Relaxed crystal structures

Hf5BN4 (I4/m), relaxed in r2SCAN+rVV10:
{"group": "I4/m", "cell": {"a": 7.245, "c": 4.554}, "sites": [["Hf", "2a", 0, 0, 0], ["Hf", "8h", 0.2004, 0.4021, 0], ["B", "2b", 0, 0, 0.5], ["N", "8h", 0.1017, 0.6977, 0]]}

Hf3Ir5B2 (P4/mbm), relaxed in r2SCAN+rVV10:
{"group": "P4/mbm", "cell": {"a": 9.209, "c": 3.368}, "sites": [["Hf", "2a", 0, 0, 0], ["Hf", "4g", 0.1761, 0.6761, 0], ["Ir", "2c", 0, 0.5, 0.5], ["Ir", "8j", 0.0727, 0.22, 0.5], ["B", "4g", 0.3811, 0.8811, 0]]}

Hf3Ir5B2 (P4/mbm), relaxed in PBEsol:
{"group": "P4/mbm", "cell": {"a": 9.196, "c": 3.358}, "sites": [["Hf", "2a", 0, 0, 0], ["Hf", "4g", 0.1762, 0.6762, 0], ["Ir", "2c", 0, 0.5, 0.5], ["Ir", "8j", 0.0724, 0.2202, 0.5], ["B", "4g", 0.381, 0.881, 0]]}

HfTaB2 (Amm2), relaxed in r2SCAN+rVV10:
{"group": "Amm2", "cell": {"a": 3.155, "b": 3.368, "c": 8.98}, "sites": [["Hf", "2a", 0, 0, 0], ["Ta", "2b", 0.5, 0, 0.2887], ["B", "2a", 0, 0, 0.7071], ["B", "2b", 0.5, 0, 0.5957]]}
